Relaxed surfaces of Pt3Si4 (C2/m)

Miller indices refer to the conventional cell with roughly a = 6.6 Å, b = 3.9 Å, c = 9.0 Å, beta = 103.3°. A slab's termination, or an adsorbate's site, needn't be the most stable one. Unless it was free, the lattice is the bulk crystal's, which may come from another functional.

A (20-1) slab (12 Pt and 16 Si atoms), relaxed in r2SCAN:
28
Lattice="3.8377 0 0 -1.9188 8.7899 0 0 0 26.6731" pbc="T T F"
Si 0.001 1.737 7.602
Si 1.92 5.566 7.619
Pt 1.92 3.224 8.095
Pt 1.919 0.605 8.668
Pt 0.001 6.676 8.654
Si 0.001 4.298 9.019
Si 1.919 8.121 9.558
Si 1.919 2.193 10.508
Si 0.001 6.064 10.957
Pt 0 3.694 11.42
Pt 0 1.012 11.736
Pt 1.92 7.126 11.889
Si 1.919 4.747 12.404
Si 1.919 0 12.946
Si 0 2.543 13.727
Si 1.919 6.585 14.269
Pt 1.917 4.207 14.784
Pt 1.919 1.531 14.937
Pt 0 7.639 15.253
Si -0.001 5.269 15.717
Si 0 0.35 16.165
Si 1.918 3.212 17.115
Si -0.001 7.034 17.654
Pt 0 1.937 18.005
Pt -0.001 4.657 18.019
Pt 1.918 8.109 18.578
Si 1.918 0.806 19.072
Si 1.917 5.767 19.054

A (20-3) slab (30 Pt and 40 Si atoms), relaxed in r2SCAN with the first 28 atoms held:
70
Lattice="7.6754 0 0 -1.9188 11.8393 0 0 0 26.5307" pbc="T T F"
Si 1.919 10.615 11.062
Si 5.757 10.615 11.062
Si 0 2.121 11.19
Si 3.838 2.121 11.19
Pt 1.919 0.181 11.254
Pt 5.757 0.181 11.254
Pt 0 4.558 12.034
Pt 3.838 4.558 12.034
Pt 1.919 8.935 12.815
Pt 5.757 8.935 12.815
Si 0 6.995 12.878
Si 3.838 6.995 12.878
Si 0 10.341 13.006
Si 3.838 10.341 13.006
Si 1.919 1.054 13.525
Si 5.757 1.054 13.525
Pt 0 2.461 13.716
Pt 3.838 2.461 13.716
Si 1.919 4.4 13.653
Si 5.757 4.4 13.653
Pt 1.919 6.837 14.496
Pt 5.757 6.837 14.496
Si 1.919 9.274 15.34
Si 5.757 9.274 15.34
Pt 0 11.214 15.277
Pt 3.838 11.214 15.277
Si 0 0.781 15.468
Si 3.838 0.781 15.468
Si 3.836 6.049 7.873
Si 0.003 6.092 7.862
Pt 0.001 0.715 8.068
Si -0.001 3.038 8.111
Pt 1.893 4.673 8.116
Pt 5.783 4.676 8.11
Si 3.837 3.116 8.266
Si 3.823 8.33 8.473
Si 0.014 8.356 8.467
Pt 5.751 9.769 8.823
Pt 1.922 9.863 8.757
Si 0.027 11.448 8.793
Si 3.809 11.455 8.788
Pt 1.956 2.286 9.527
Pt 5.718 2.293 9.529
Pt 0.018 6.639 10.348
Pt 3.821 6.644 10.359
Si 1.917 8.078 10.434
Si 1.92 4.667 10.518
Si 5.756 4.686 10.51
Si 5.76 8.026 10.474
Si -0.001 6.729 16.013
Si 3.838 6.71 16.021
Si 0.002 3.318 16.097
Si 3.834 3.369 16.056
Pt 1.901 4.756 16.183
Pt 5.773 4.752 16.172
Pt -0.037 9.109 17.003
Pt 3.876 9.103 17.002
Pt 3.843 1.626 17.708
Si -0.027 11.787 17.738
Si 3.867 11.78 17.743
Pt -0.003 1.533 17.774
Si 1.905 3.039 18.064
Si 5.771 3.066 18.058
Si 5.757 8.28 18.265
Pt 0.026 6.723 18.415
Pt 3.811 6.719 18.421
Si 1.92 8.357 18.42
Pt 1.918 10.68 18.463
Si 1.916 5.303 18.669
Si 5.758 5.347 18.658
